Relaxed structures from a DFT study of an O vacancy near the interface of Al2O3 on Si(001)

They can include metastable forms and reference structures, such as a clean host or a free molecule. Learned potentials proposed many of the starting structures, and made any amorphous part.

A periodic cell (Al54H4O92Si104, charge +2), relaxed in r2SCAN:
254
Lattice="10.8885 0 0 0 10.8885 0 0.0498 0.3116 31.9149" pbc="T T T"
O 1.458 4.245 0.016
O 4.029 7.086 0.099
Si 8.364 2.569 0.537
Si 0.238 5.288 0.51
Si 5.101 5.916 0.521
Si 6.001 10.419 0.48
Si 7.731 8.751 0.616
Si 10.687 0.425 0.666
Si 2.564 3.182 0.672
Si 3.039 8.251 0.697
Si 6.86 1.327 1.826
Si 1.379 6.956 1.786
Si 6.801 6.966 1.822
Si 1.428 1.542 1.932
Si 9.565 4.154 1.856
Si 9.484 9.682 1.864
Si 4.098 4.334 1.968
Si 4.31 9.669 1.987
Si 5.507 2.828 3.131
Si 8.2 5.578 3.141
Si 2.835 0.146 3.211
Si 0.026 8.303 3.153
Si 8.198 0.122 3.33
Si 10.892 2.843 3.301
Si 2.698 5.653 3.293
Si 5.538 8.255 3.358
Si 6.849 4.205 4.517
Si 9.551 6.945 4.535
Si 1.41 9.663 4.523
Si 4.147 1.528 4.573
Si 1.375 4.237 4.617
Si 9.56 1.487 4.656
Si 4.098 6.948 4.651
Si 6.875 9.63 4.684
Si 0.063 0.11 5.946
Si 2.762 2.863 5.947
Si 5.485 5.545 5.931
Si 5.479 0.146 5.968
Si 8.185 2.877 5.959
Si 0.011 5.601 5.954
Si 2.739 8.328 5.963
Si 8.24 8.268 5.996
Si 1.404 1.486 7.302
Si 6.84 1.504 7.322
Si 4.123 4.213 7.299
Si 9.55 4.231 7.312
Si 6.839 6.908 7.307
Si 1.388 6.953 7.311
Si 4.105 9.673 7.317
Si 9.6 9.652 7.316
Si 2.745 0.129 8.695
Si 8.223 0.13 8.672
Si 0.024 2.846 8.67
Si 5.468 2.864 8.683
Si 2.766 5.577 8.665
Si 8.196 5.573 8.7
Si 0.046 8.306 8.699
Si 5.476 8.291 8.67
Si 4.11 1.496 10.015
Si 1.391 4.215 10.005
Si 6.84 4.205 10.039
Si 4.126 6.923 10.036
Si 9.556 6.96 10.028
Si 6.858 9.65 10.014
Si 9.559 1.489 10.055
Si 1.388 9.66 10.064
Si 5.512 0.159 11.36
Si 2.728 2.833 11.385
Si 8.168 2.839 11.434
Si 0.029 5.588 11.369
Si 5.516 5.584 11.428
Si 2.755 8.277 11.407
Si 8.203 8.3 11.433
Si 10.903 0.12 11.455
Si 4.156 4.148 12.68
Si 9.527 4.264 12.703
Si 4.168 9.669 12.652
Si 1.377 1.497 12.786
Si 6.818 1.472 12.818
Si 1.371 6.917 12.756
Si 6.891 6.928 12.823
Si 9.512 9.671 12.827
Si 2.807 5.5 14.008
Si 10.814 2.908 14.085
Si 5.528 8.403 14.089
Si 2.839 10.981 14.052
Si 5.419 2.829 14.184
Si 8.249 5.536 14.24
Si 10.867 8.257 14.161
Si 8.137 11.013 14.27
Si 4.155 6.945 15.23
Si 1.452 4.142 15.348
Si 1.418 9.666 15.348
Si 9.459 1.62 15.546
Si 6.795 4.167 15.548
Si 4.134 1.383 15.551
Si 9.583 6.919 15.653
Si 6.73 9.699 15.674
Si 0.442 0.578 16.444
Si 2.185 2.237 16.581
Si 2.673 8.123 16.598
Si 0.524 5.781 16.742
Si 5.671 5.904 16.668
Si 7.96 8.114 17.013
Si 7.87 2.67 17.09
O 1.565 7.006 17.103
Si 5.477 0.264 17.237
O 6.837 6.92 17.267
O 6.878 1.335 17.6
H 4.882 5.38 17.798
O 3.603 8.675 17.772
H 0.131 0.27 17.866
O 2.228 2.347 18.237
O 0.46 5.025 18.178
O 8.542 8.771 18.355
O 8.218 3.289 18.516
Al 1.664 0.872 19.309
Al 1.054 3.652 19.279
O 1.563 10.048 19.291
Al 7.147 0.935 19.424
Al 3.747 8.29 19.45
O 8.859 0.605 19.624
O 2.493 4.683 19.642
O 5.441 7.621 19.614
O 0.382 2.06 19.706
O 5.443 4.694 19.842
Al 1.167 6.075 19.765
O 7.933 5.611 19.864
Al 8.68 9.627 19.912
O 2.266 7.495 19.997
Al 6.276 6.163 20.06
O 10.705 7.246 20.071
Al 7.591 3.776 20.196
O 6.869 10.195 20.176
O 6.524 2.249 20.352
Al 0.887 8.807 20.364
O 0.187 4.738 20.523
Al 4.42 0.246 20.644
O 2.9 1.095 20.579
Al 3.923 4.445 20.607
Al 9.877 1.607 20.667
Al 9.166 6.596 20.706
O 4.312 9.435 20.684
O 10.201 9.646 20.802
Al 6.07 8.743 20.945
O 8.098 8.141 21.057
O 9.059 3.104 21.17
O 4.146 3.054 21.676
O 6.16 6.628 21.801
O 3.465 5.553 22.007
O 5.258 0.735 22.073
O 10.633 0.934 22.084
Al 2.722 2.047 22.084
O 6.941 4.056 22.055
O 1.409 9.243 22.124
Al 5.856 2.512 22.155
O 1.505 3.316 22.247
Al 10.553 4.429 22.174
O 9.122 5.674 22.245
Al 10.652 10.034 22.528
O 6.259 9.177 22.714
Al 4.713 6.499 22.778
O 7.411 1.689 22.949
Al 8.222 8.453 22.883
Al 8.374 3.138 22.973
Al 2.224 4.74 22.992
O 0.765 5.688 23.046
Al 6.727 10.955 23.002
Al 7.263 5.581 23.109
O 10.017 8.32 23.175
O 4.019 7.988 23.276
O 8.394 10.223 23.267
O 2.12 1.048 23.373
Al 2.462 8.792 23.422
O 10.116 3.167 23.471
Al 0.349 1.729 23.645
O 5.332 2.742 24.006
O 5.519 5.57 24.002
Al 0.037 7.028 23.974
O 7.676 7.164 23.959
O 7.986 4.356 24.305
Al 5.006 9.213 24.289
O 10.751 10.834 24.278
O 3.005 4.108 24.413
O 1.49 7.891 24.602
O 3.264 9.876 24.618
O 5.819 10.83 24.582
Al 4.765 4.215 24.731
Al 9.141 10.475 24.875
Al 2.203 0.473 25.112
Al 5.113 1.43 25.126
O 1.033 2.044 25.394
O 10.271 6.166 25.361
Al 8.887 5.072 25.6
O 5.714 8.288 25.645
O 3.479 1.608 25.724
Al 7.404 7.679 25.655
O 8.566 9.04 25.721
Al 2.318 3.183 25.882
O 8.579 0.614 26.205
Al 1.98 8.413 26.26
O 7.726 6.097 26.445
O 1.486 10.208 26.431
O 4.483 4.347 26.499
O 1.858 4.936 26.522
O 5.898 2.031 26.594
O 9.883 4.23 26.817
O 3.468 7.445 26.769
Al 0.288 5.731 26.926
Al 3.389 5.709 27.084
Al 7.373 1.37 27.198
O 0.789 7.506 27.215
Al 5.194 8.112 27.422
Al 8.237 9.745 27.389
Al 4.724 2.863 27.691
O 7.249 8.284 27.687
Al 0.426 10.866 27.724
O 2.726 2.91 27.763
Al 9.689 2.979 27.998
O 9.959 9.721 27.962
O 7.979 2.649 28.188
Al 7.614 6.581 28.176
O 7.062 10.883 28.23
O 10.628 1.517 28.336
O 5.652 6.537 28.259
O 4.679 9.429 28.373
O 9.432 6.883 28.543
Al 10.637 8.127 28.514
O 0.525 5.212 28.691
O 4.427 1.351 28.775
Al 1.913 4.189 28.936
O 3.314 5.286 28.867
O 1.8 10.93 28.928
Al 2.7 1.536 28.956
O 5.599 3.773 28.964
Al 5.452 10.753 29.114
O 7.959 5.217 29.298
Al 5.006 5.398 29.419
Al 7.282 3.631 29.53
Al 9.809 5.4 29.619
O 9.913 3.508 29.693
O 1.65 2.672 29.928
O 0.568 8.558 29.918
Al 10.848 2.058 30.173
Al 1.405 9.932 30.369
O 5.696 10.914 30.835
O 0.384 0.411 31.024
O 5.537 5.549 31.035
H 8.202 8.681 31.149
O 7.525 3.152 31.155
O 10.284 6.013 31.168
H 3.45 2.875 31.523
O 2.63 9.629 31.499
O 9.777 1.97 31.883

A periodic cell (Al54H4O92Si104, charge +2), relaxed in r2SCAN:
254
Lattice="10.8885 0 0 0 10.8885 0 0.0498 0.3116 31.9149" pbc="T T T"
O 4.067 7.077 0.084
Si 0.26 5.291 0.497
Si 5.13 5.905 0.535
Si 6.031 10.427 0.482
Si 8.364 2.562 0.559
Si 2.584 3.194 0.642
Si 7.756 8.753 0.611
Si 10.69 0.404 0.7
Si 3.082 8.241 0.7
Si 6.877 1.318 1.848
Si 9.598 4.145 1.849
Si 1.408 6.951 1.776
Si 6.838 6.959 1.813
Si 1.458 1.541 1.908
Si 9.496 9.666 1.887
Si 4.114 4.325 1.964
Si 4.346 9.665 1.984
Si 5.526 2.824 3.132
Si 8.237 5.573 3.128
Si 0.058 8.291 3.149
Si 2.864 0.145 3.192
Si 8.221 0.115 3.342
Si 0.038 2.833 3.288
Si 2.723 5.646 3.284
Si 5.575 8.248 3.346
Si 6.884 4.199 4.506
Si 9.586 6.932 4.53
Si 1.445 9.659 4.51
Si 4.174 1.515 4.567
Si 1.407 4.225 4.609
Si 4.134 6.938 4.636
Si 9.597 1.479 4.651
Si 6.903 9.614 4.686
Si 0.102 0.103 5.927
Si 5.511 0.134 5.948
Si 2.795 2.854 5.928
Si 8.221 2.87 5.937
Si 5.521 5.541 5.91
Si 0.047 5.587 5.933
Si 2.777 8.319 5.935
Si 8.277 8.258 5.977
Si 1.443 1.476 7.289
Si 6.877 1.489 7.3
Si 4.164 4.2 7.278
Si 9.591 4.219 7.295
Si 1.431 6.939 7.288
Si 6.88 6.897 7.293
Si 9.64 9.639 7.297
Si 4.142 9.656 7.301
Si 8.262 0.117 8.632
Si 0.067 2.839 8.637
Si 5.508 2.849 8.639
Si 2.807 5.563 8.627
Si 5.517 8.279 8.635
Si 2.791 0.117 8.658
Si 8.246 5.564 8.661
Si 0.091 8.293 8.656
Si 4.15 1.486 9.987
Si 9.601 1.474 10.017
Si 1.436 4.206 9.984
Si 6.891 4.185 9.99
Si 4.172 6.902 10.005
Si 9.614 6.944 9.999
Si 1.439 9.636 10.025
Si 6.899 9.64 9.985
Si 5.553 0.155 11.309
Si 2.771 2.818 11.34
Si 0.087 5.584 11.335
Si 0.073 0.112 11.38
Si 8.226 2.837 11.369
Si 5.576 5.551 11.351
Si 2.797 8.25 11.356
Si 8.247 8.28 11.366
Si 4.199 4.147 12.633
Si 4.203 9.658 12.596
Si 1.403 1.49 12.743
Si 9.583 4.248 12.67
Si 1.439 6.895 12.743
Si 6.949 6.88 12.748
Si 9.598 9.631 12.743
Si 6.868 1.484 12.759
Si 5.555 8.323 13.943
Si 10.873 2.909 14.042
Si 2.886 5.478 13.976
Si 2.831 10.942 13.968
Si 8.269 0.172 14.118
Si 5.501 2.855 14.125
Si 0.034 8.241 14.106
Si 8.304 5.517 14.179
Si 4.22 6.939 15.224
Si 1.528 4.119 15.333
Si 1.442 9.653 15.334
Si 4.069 1.424 15.441
Si 6.994 9.495 15.4
Si 9.512 1.627 15.523
Si 6.834 4.209 15.554
Si 9.676 6.86 15.603
Si 5.824 0.272 16.407
Si 0.473 0.571 16.432
Si 2.715 8.111 16.53
Si 2.195 2.237 16.633
Si 0.599 5.751 16.686
Si 5.767 5.972 16.682
Si 8.148 8.077 16.946
Si 7.846 2.638 17.03
O 1.629 6.982 17.11
O 6.922 7.012 17.301
O 6.784 1.22 17.419
O 3.619 8.695 17.724
H 0.096 0.314 17.846
H 5.002 5.459 17.835
O 0.488 4.999 18.142
O 8.78 8.851 18.203
O 2.227 2.367 18.3
O 7.974 2.969 18.608
O 1.586 10.093 19.175
Al 1.6 0.931 19.342
Al 7.164 1.064 19.344
Al 1.002 3.673 19.295
Al 3.617 8.352 19.401
O 6.808 10.2 19.609
O 0.27 2.11 19.671
Al 1.097 6.075 19.68
O 5.303 7.681 19.715
O 8.824 0.573 19.762
O 2.417 4.731 19.751
O 7.863 5.547 19.837
O 10.611 7.237 19.772
Al 8.692 9.608 19.814
O 5.418 4.765 19.917
O 2.136 7.553 19.949
Al 0.725 8.768 19.917
Al 6.264 6.266 20.127
Al 7.361 3.757 20.277
O 6.351 2.175 20.407
O 10.918 4.819 20.498
O 4.098 9.61 20.543
Al 9.176 6.502 20.601
Al 5.831 9.174 20.605
Al 9.824 1.65 20.714
Al 3.889 4.564 20.684
O 2.542 1.129 20.818
O 10.345 9.656 20.761
O 8.268 8.121 20.893
O 8.923 3.084 21.193
Al 3.346 10.704 21.65
O 4.031 3.15 21.718
O 6.216 6.557 21.875
O 10.623 0.959 22.108
O 6.829 3.999 22.114
O 3.455 5.73 22.09
Al 2.586 2.251 22.183
Al 5.659 2.396 22.162
Al 10.492 4.451 22.202
O 9.067 5.694 22.226
O 6.409 9.284 22.246
O 4.832 0.618 22.327
O 1.378 3.497 22.274
O 1.862 9.639 22.296
Al 10.814 10.075 22.501
Al 8.16 8.53 22.692
O 7.214 1.603 22.918
Al 4.784 6.623 22.857
Al 8.225 3.074 22.985
Al 2.171 4.896 23.035
O 0.683 5.788 23.039
Al 7.263 5.588 23.087
O 10.087 8.425 23.097
Al 6.556 10.864 23.07
O 2.102 1.147 23.466
O 9.998 3.149 23.471
O 4.147 8.149 23.476
O 8.225 10.165 23.486
Al 2.489 8.753 23.646
Al 0.225 1.744 23.733
O 7.681 7.276 23.892
O 5.235 2.747 24.04
Al 10.828 7.078 23.994
O 5.489 5.636 24.101
O 7.937 4.38 24.318
O 10.733 10.838 24.293
O 2.942 4.138 24.399
Al 4.708 4.247 24.744
O 1.425 7.863 24.667
O 5.676 10.743 24.683
Al 4.797 9.221 24.826
O 3.1 9.805 24.985
Al 9.102 10.484 24.974
Al 5.004 1.43 25.146
Al 2.023 0.546 25.249
O 0.948 2.122 25.441
O 10.199 6.201 25.381
Al 8.841 5.071 25.63
Al 7.437 7.694 25.578
O 3.385 1.609 25.799
Al 2.267 3.26 25.933
O 5.772 8.259 25.881
O 8.483 9.096 25.963
O 8.624 0.866 26.075
Al 1.927 8.474 26.348
O 4.38 4.312 26.515
O 1.818 5.006 26.509
O 7.71 6.175 26.458
O 1.275 10.245 26.514
O 5.835 2.003 26.597
O 9.835 4.243 26.846
O 3.427 7.479 26.82
Al 0.241 5.755 26.973
Al 7.364 1.373 27.132
Al 3.351 5.732 27.154
O 0.738 7.535 27.265
Al 5.225 8.066 27.64
Al 4.658 2.832 27.703
Al 8.151 9.597 27.679
O 2.632 2.928 27.817
Al 0.309 10.831 27.875
Al 9.637 2.955 28.004
O 7.158 8.241 28.119
O 7.926 2.633 28.189
Al 7.59 6.528 28.23
O 9.868 9.682 28.179
O 7.02 10.893 28.18
O 5.56 6.414 28.251
O 10.55 1.492 28.405
O 4.62 9.446 28.427
O 9.431 6.816 28.539
Al 10.621 8.074 28.627
O 0.505 5.192 28.716
O 4.35 1.335 28.779
O 3.259 5.266 28.932
Al 2.625 1.523 28.984
O 5.548 3.717 28.987
O 1.754 10.9 28.974
Al 1.864 4.172 29.068
Al 5.414 10.782 29.136
O 7.924 5.17 29.318
Al 4.953 5.324 29.473
Al 7.237 3.584 29.553
Al 9.782 5.35 29.646
O 9.877 3.49 29.702
O 1.589 2.626 29.992
O 0.61 8.497 29.992
Al 10.781 2.031 30.228
Al 1.406 9.903 30.431
O 5.739 10.957 30.831
O 0.349 0.36 31.052
O 5.556 5.513 31.051
H 8.24 8.699 31.142
O 7.519 3.117 31.17
O 10.275 6.005 31.168
H 3.479 2.915 31.479
O 2.683 9.631 31.503
O 9.774 1.951 31.895
O 1.54 4.577 31.867

A periodic cell (Al54H4O92Si104, charge +1, net moment 1 μB), relaxed in r2SCAN:
254
Lattice="10.8885 0 0 0 10.8885 0 0.0498 0.3116 31.9149" pbc="T T T"
O 1.428 4.244 0.039
O 4.024 7.101 0.115
Si 0.213 5.291 0.52
Si 5.096 5.931 0.54
Si 5.997 10.418 0.503
Si 8.357 2.575 0.558
Si 7.731 8.759 0.639
Si 10.679 0.436 0.685
Si 2.549 3.192 0.677
Si 3.029 8.256 0.726
Si 6.851 1.335 1.842
Si 1.364 6.96 1.797
Si 6.796 6.979 1.842
Si 1.424 1.551 1.944
Si 9.55 4.166 1.876
Si 9.48 9.695 1.884
Si 4.088 4.343 1.972
Si 4.303 9.678 2.007
Si 5.502 2.845 3.139
Si 2.832 0.163 3.225
Si 8.195 5.595 3.159
Si 0.025 8.317 3.166
Si 8.195 0.139 3.344
Si 10.89 2.857 3.312
Si 2.693 5.663 3.299
Si 5.537 8.272 3.375
Si 6.841 4.224 4.529
Si 9.547 6.966 4.549
Si 1.407 9.682 4.535
Si 4.144 1.55 4.583
Si 1.371 4.254 4.628
Si 9.556 1.506 4.668
Si 4.092 6.963 4.659
Si 6.873 9.65 4.699
Si 5.481 5.569 5.938
Si 0.063 0.133 5.953
Si 5.482 0.174 5.972
Si 2.762 2.887 5.954
Si 8.182 2.9 5.961
Si 0.012 5.623 5.959
Si 2.74 8.349 5.966
Si 8.24 8.293 6.005
Si 1.404 1.512 7.309
Si 6.838 1.535 7.332
Si 4.121 4.24 7.309
Si 9.547 4.256 7.313
Si 6.836 6.936 7.314
Si 1.388 6.979 7.318
Si 4.107 9.701 7.315
Si 9.6 9.679 7.326
Si 2.755 0.158 8.687
Si 8.226 0.164 8.672
Si 0.023 2.878 8.664
Si 5.469 2.898 8.687
Si 2.767 5.608 8.667
Si 8.2 5.601 8.691
Si 0.052 8.336 8.7
Si 5.476 8.328 8.666
Si 4.108 1.529 10.018
Si 1.384 4.249 10.004
Si 6.842 4.248 10.041
Si 4.126 6.966 10.036
Si 9.559 6.986 10.025
Si 6.857 9.69 10.012
Si 9.562 1.526 10.058
Si 1.404 9.692 10.059
Si 0.04 0.158 11.433
Si 5.514 0.2 11.353
Si 2.72 2.868 11.369
Si 8.174 2.883 11.423
Si 0.033 5.626 11.368
Si 5.529 5.642 11.413
Si 2.757 8.311 11.41
Si 8.207 8.335 11.407
Si 4.141 4.215 12.638
Si 9.529 4.307 12.707
Si 4.172 9.709 12.652
Si 1.376 1.54 12.791
Si 6.825 1.52 12.806
Si 1.369 6.955 12.77
Si 6.896 6.992 12.822
Si 9.552 9.684 12.782
Si 2.812 5.542 13.999
Si 2.834 11.013 14.039
Si 5.409 2.917 14.119
Si 10.812 2.948 14.084
Si 5.533 8.456 14.089
Si 8.206 0.154 14.176
Si 8.265 5.612 14.223
Si 10.868 8.291 14.174
Si 4.144 7.002 15.235
Si 1.446 4.196 15.353
Si 1.42 9.704 15.361
Si 4.108 1.486 15.495
Si 9.444 1.644 15.529
Si 6.784 4.265 15.492
Si 6.846 9.746 15.614
Si 9.591 6.954 15.706
Si 0.435 0.619 16.45
Si 2.168 2.285 16.561
Si 2.677 8.166 16.613
Si 5.655 5.959 16.666
Si 5.903 0.697 16.83
Si 0.542 5.805 16.784
Si 7.577 2.506 16.851
Si 7.947 8.154 17.032
O 1.581 7.037 17.151
O 6.782 7.001 17.306
H 4.884 5.406 17.797
O 3.615 8.746 17.769
H 0.191 0.305 17.885
O 2.223 2.39 18.217
O 0.504 5.031 18.23
O 8.458 8.793 18.416
O 5.73 0.572 18.488
O 7.602 2.751 18.505
Al 1.159 3.627 19.303
Al 1.806 0.898 19.372
Al 7.23 1.1 19.429
O 1.674 10.065 19.404
O 8.915 0.573 19.496
Al 3.655 8.545 19.484
O 2.582 4.695 19.644
O 0.473 2.039 19.786
O 7.884 5.576 19.785
Al 1.22 6.076 19.773
O 5.322 7.678 19.79
O 5.528 4.658 19.883
O 2.266 7.548 20.018
Al 8.661 9.667 19.958
Al 6.26 6.237 20.084
O 10.699 7.198 20.068
Al 7.263 3.752 20.192
Al 4.854 0.625 20.439
O 3.17 1.276 20.432
Al 0.877 8.796 20.392
O 6.202 2.076 20.499
O 4.428 9.788 20.486
O 6.99 10.368 20.486
Al 9.884 1.573 20.614
O 0.328 4.672 20.598
Al 9.091 6.629 20.616
Al 3.972 4.446 20.659
O 10.202 9.64 20.82
Al 5.984 8.943 20.94
O 8.802 2.941 20.953
O 8.07 8.127 21.042
O 4.208 3.168 21.843
O 6.188 6.495 21.851
O 3.448 5.57 22.019
O 10.555 0.921 22.114
Al 3.046 1.832 22.139
O 6.907 4 22.083
O 1.394 9.177 22.139
Al 10.514 4.646 22.179
O 9.077 5.702 22.153
O 5.041 0.796 22.268
Al 5.821 2.505 22.364
O 1.695 3.093 22.383
Al 10.672 10.009 22.567
O 6.196 9.162 22.734
Al 8.379 3.093 22.84
Al 4.718 6.487 22.797
Al 8.218 8.416 22.872
O 7.383 1.657 22.996
Al 2.273 4.642 22.995
Al 6.688 10.924 23.04
Al 7.236 5.55 23.119
O 0.814 5.652 23.085
O 10.132 3.245 23.2
O 4.009 7.99 23.243
O 10.007 8.251 23.153
O 2.142 0.842 23.271
Al 0.553 1.95 23.35
O 8.368 10.172 23.33
Al 2.44 8.754 23.444
Al 0.052 7.015 24.001
O 7.673 7.135 23.962
O 5.51 5.563 24.051
O 5.346 2.735 24.161
O 8.047 4.325 24.251
Al 4.967 9.183 24.322
O 10.85 10.622 24.317
O 3.022 4.159 24.494
O 1.492 7.835 24.626
O 5.78 10.787 24.638
O 3.194 9.758 24.739
Al 4.773 4.228 24.822
Al 9.204 10.403 24.9
Al 1.997 0.393 25.034
Al 5.01 1.357 25.185
O 0.979 2.103 25.178
O 10.271 6.132 25.367
Al 8.879 5.041 25.592
O 3.343 1.526 25.657
Al 7.398 7.65 25.653
O 5.703 8.243 25.653
Al 2.288 3.119 25.847
O 8.59 8.978 25.76
O 8.571 0.552 26.219
Al 2.003 8.433 26.256
O 7.711 6.058 26.44
O 1.424 10.205 26.484
O 4.51 4.335 26.578
O 1.843 4.872 26.618
O 5.807 1.932 26.661
O 9.869 4.195 26.811
O 3.464 7.416 26.793
Al 0.274 5.726 26.945
Al 3.389 5.686 27.118
Al 7.339 1.316 27.188
O 0.796 7.499 27.22
Al 5.189 8.084 27.437
Al 8.224 9.707 27.406
O 2.719 2.838 27.737
O 7.221 8.251 27.699
Al 4.708 2.84 27.759
Al 0.39 10.822 27.787
Al 9.651 2.947 27.987
O 9.925 9.687 28.025
O 7.94 2.621 28.162
Al 7.595 6.549 28.173
O 10.609 1.499 28.334
O 5.635 6.502 28.276
O 7.051 10.847 28.252
O 4.669 9.407 28.382
O 9.42 6.855 28.531
Al 10.635 8.093 28.53
O 0.49 5.202 28.709
O 4.399 1.327 28.844
Al 1.885 4.164 28.851
O 3.303 5.241 28.892
Al 2.671 1.505 28.975
O 5.591 3.743 29.02
O 1.773 10.902 28.97
Al 5.438 10.728 29.137
O 7.941 5.193 29.297
Al 4.995 5.372 29.449
Al 7.286 3.6 29.538
Al 9.785 5.379 29.625
O 9.864 3.481 29.682
O 1.616 2.675 29.899
O 0.559 8.528 29.941
Al 10.826 2.056 30.18
Al 1.375 9.911 30.407
O 5.7 10.888 30.854
O 0.356 0.407 31.038
O 5.537 5.565 31.055
O 7.521 3.143 31.169
O 10.249 5.995 31.176
H 8.199 8.695 31.17
H 3.418 2.888 31.513
O 2.608 9.635 31.532
O 9.776 1.987 31.9
